Relaxed structures from a DFT study of MoOCl3 adsorbed on Mo(110) precovered with 23.2 B per nm²

They can include metastable forms and reference structures, such as a clean host or a free molecule. Learned potentials proposed many of the starting structures, and made any amorphous part.

A slab (B26Cl3Mo65O), relaxed in rev-vdW-DF2 with the first 32 atoms held:
95
Lattice="10.9074 0 0 -3.6358 10.2836 0 0 0 25" pbc="T T F"
Mo 0 0 6
Mo 2.727 0 6
Mo 5.454 0 6
Mo 8.181 0 6
Mo -0.909 2.571 6
Mo 1.818 2.571 6
Mo 4.545 2.571 6
Mo 7.272 2.571 6
Mo -1.818 5.142 6
Mo 0.909 5.142 6
Mo 3.636 5.142 6
Mo 6.363 5.142 6
Mo -2.727 7.713 6
Mo 0 7.713 6
Mo 2.727 7.713 6
Mo 5.454 7.713 6
Mo 0.909 1.285 8.226
Mo 3.636 1.285 8.226
Mo 6.363 1.285 8.226
Mo 9.089 1.285 8.226
Mo 0 3.856 8.226
Mo 2.727 3.856 8.226
Mo 5.454 3.856 8.226
Mo 8.181 3.856 8.226
Mo -0.909 6.427 8.226
Mo 1.818 6.427 8.226
Mo 4.545 6.427 8.226
Mo 7.272 6.427 8.226
Mo -1.818 8.998 8.226
Mo 0.909 8.998 8.226
Mo 3.636 8.998 8.226
Mo 6.363 8.998 8.226
Mo 4.552 2.596 10.325
Mo 6.348 5.119 10.312
Mo -2.71 7.733 10.311
Mo -0.913 10.263 10.313
Mo 10.888 0.011 10.518
Mo 1.756 2.602 10.468
Mo 7.29 2.556 10.528
Mo -1.76 5.088 10.467
Mo 3.574 5.183 10.481
Mo 0.062 7.668 10.49
Mo 5.408 7.759 10.46
Mo 1.877 10.253 10.469
Mo 8.187 0.003 10.607
Mo 9.992 2.555 10.593
Mo 0.907 5.121 10.572
Mo 2.725 7.729 10.552
Mo 3.645 1.272 12.283
Mo 7.268 6.425 12.266
Mo 5.323 3.962 12.492
Mo -1.678 8.913 12.476
Mo 4.66 6.465 12.73
Mo 1.016 1.2 12.804
Mo 6.26 1.378 12.827
Mo 2.784 3.711 12.836
Mo 8.062 3.931 12.813
Mo -1.051 6.437 12.784
Mo 6.488 8.93 12.824
Mo 0.887 9.111 12.845
Mo -0.007 3.837 12.919
Mo 1.837 6.453 12.904
Mo 3.673 9.057 12.873
Mo 9.099 1.301 12.954
B 8.088 7.69 14.036
B 2.715 0.1 14.058
B 4.562 2.458 14.065
B 6.471 5.17 14.057
B 6.305 3.274 14.327
B -2.651 9.603 14.308
B 4.387 0.703 14.403
B 2.899 1.844 14.408
B 3.184 5.321 14.396
B 8.057 5.928 14.393
B 6.501 6.942 14.39
B 10.524 0.286 14.523
B 7.667 2.3 14.533
B 1.408 2.788 14.525
B 1.562 4.596 14.533
B -1.459 4.853 14.505
B 0.172 5.609 14.483
B 5.128 8.038 14.492
B 2.234 10.009 14.537
B 7.479 0.489 14.584
B -0.206 2.081 14.582
B 9.305 3.08 14.577
B 0.363 7.445 14.575
B 2.072 8.173 14.569
B 5.249 9.808 14.566
B 3.578 7.222 14.707
O 3.705 5.949 15.582
Mo 1.714 6.386 15.996
Cl -0.449 7.922 16.189
Cl 0.704 5.012 17.57
Cl 2.628 7.676 17.727

A slab (B26Cl3Mo65O), relaxed in rev-vdW-DF2 with the first 32 atoms held:
95
Lattice="10.9074 0 0 -3.6358 10.2836 0 0 0 25" pbc="T T F"
Mo 0 0 6
Mo 2.727 0 6
Mo 5.454 0 6
Mo 8.181 0 6
Mo -0.909 2.571 6
Mo 1.818 2.571 6
Mo 4.545 2.571 6
Mo 7.272 2.571 6
Mo -1.818 5.142 6
Mo 0.909 5.142 6
Mo 3.636 5.142 6
Mo 6.363 5.142 6
Mo -2.727 7.713 6
Mo 0 7.713 6
Mo 2.727 7.713 6
Mo 5.454 7.713 6
Mo 0.909 1.285 8.226
Mo 3.636 1.285 8.226
Mo 6.363 1.285 8.226
Mo 9.089 1.285 8.226
Mo 0 3.856 8.226
Mo 2.727 3.856 8.226
Mo 5.454 3.856 8.226
Mo 8.181 3.856 8.226
Mo -0.909 6.427 8.226
Mo 1.818 6.427 8.226
Mo 4.545 6.427 8.226
Mo 7.272 6.427 8.226
Mo -1.818 8.998 8.226
Mo 0.909 8.998 8.226
Mo 3.636 8.998 8.226
Mo 6.363 8.998 8.226
Mo 4.554 2.592 10.31
Mo 6.34 5.131 10.313
Mo -2.71 7.729 10.31
Mo -0.912 10.259 10.313
Mo 10.884 0.016 10.511
Mo 1.752 2.606 10.465
Mo 7.295 2.554 10.511
Mo -1.763 5.092 10.465
Mo 3.573 5.186 10.496
Mo 0.063 7.668 10.496
Mo 5.396 7.761 10.471
Mo 1.882 10.245 10.471
Mo 8.185 0.006 10.586
Mo 9.988 2.556 10.58
Mo 0.903 5.133 10.564
Mo 2.733 7.721 10.603
Mo 3.639 1.28 12.273
Mo 7.266 6.428 12.273
Mo 5.341 3.95 12.462
Mo -1.692 8.923 12.462
Mo 1.011 1.198 12.801
Mo 6.271 1.388 12.788
Mo 2.8 3.736 12.812
Mo 8.065 3.923 12.801
Mo -1.046 6.456 12.811
Mo 6.49 8.946 12.788
Mo 9.088 1.282 12.941
Mo -0.023 3.823 12.901
Mo 1.811 6.417 12.908
Mo 4.693 6.404 12.898
Mo 3.647 9.014 12.936
Mo 0.837 9.129 12.898
B 4.564 2.479 14.043
B 8.087 7.7 14.042
B 2.701 0.109 14.065
B 6.474 5.153 14.065
B 6.302 3.266 14.317
B -2.657 9.601 14.317
B 4.357 0.74 14.402
B 2.897 1.864 14.394
B 8.064 5.923 14.394
B 6.518 6.925 14.402
B 10.519 0.282 14.532
B 7.668 2.299 14.531
B 1.407 2.791 14.508
B 1.553 4.561 14.488
B -1.473 4.828 14.507
B 3.247 5.373 14.496
B 0.148 5.555 14.488
B 0.35 7.421 14.497
B 5.169 8.048 14.476
B 2.229 10.127 14.476
B 7.481 0.507 14.581
B -0.212 2.075 14.573
B 9.299 3.063 14.573
B 3.51 7.276 14.6
B 2.054 8.305 14.6
B 5.256 9.793 14.581
O 2.764 7.765 15.793
Mo 1.569 6.073 16.045
Cl 3.785 4.903 16.253
Cl -0.276 7.772 16.253
Cl 0.919 5.153 18.011
